Relaxed surfaces of TiGaO3F (P42/m)

Miller indices refer to the conventional cell with roughly a = 13.1 Å, c = 3.0 Å. A slab's termination, or an adsorbate's site, needn't be the most stable one. Unless it was free, the lattice is the bulk crystal's, which may come from another functional.

A (100) slab (8 F, 8 Ga, 24 O and 8 Ti atoms), relaxed in r2SCAN:
48
Lattice="2.9725 0 0 0 12.9667 0 0 0 26.9422" pbc="T T F"
F 0 11.365 7.267
F 0 4.952 7.479
O 1.486 0.362 8.447
O 1.486 9.399 8.44
O 1.486 2.818 8.477
F 1.486 6.961 8.53
Ga 1.486 11.355 8.502
Ga 1.486 4.757 8.744
Ti 0 1.585 8.789
Ga 0 8.367 8.861
O 0 11.335 9.81
O 0 4.913 9.923
O 0 1.592 10.588
O 0 8.072 10.689
Ti 0 11.416 11.631
Ga 0 4.706 11.78
O 1.486 10.083 11.848
O 1.486 12.599 11.79
O 1.486 3.523 11.871
F 1.486 6.124 11.887
Ti 1.486 1.668 11.998
Ti 1.486 8.229 11.974
O 0 1.568 13.138
O 0 8.079 13.193
O 0 4.888 13.75
O 0 11.399 13.804
Ti 1.486 11.299 14.945
Ti 1.486 4.738 14.969
O 1.486 2.884 15.095
F 1.486 6.842 15.055
O 1.486 9.444 15.072
O 1.486 0.368 15.152
Ga 0 8.261 15.162
Ti 0 1.551 15.311
O 0 4.895 16.253
O 0 11.375 16.355
O 0 8.054 17.019
O 0 1.632 17.132
Ga 0 4.6 18.081
Ga 1.486 8.21 18.198
Ti 0 11.382 18.153
Ga 1.486 1.612 18.441
F 1.486 6.006 18.412
O 1.486 3.568 18.503
O 1.486 10.149 18.465
O 1.486 12.605 18.495
F 0 8.015 19.463
F 0 1.602 19.676
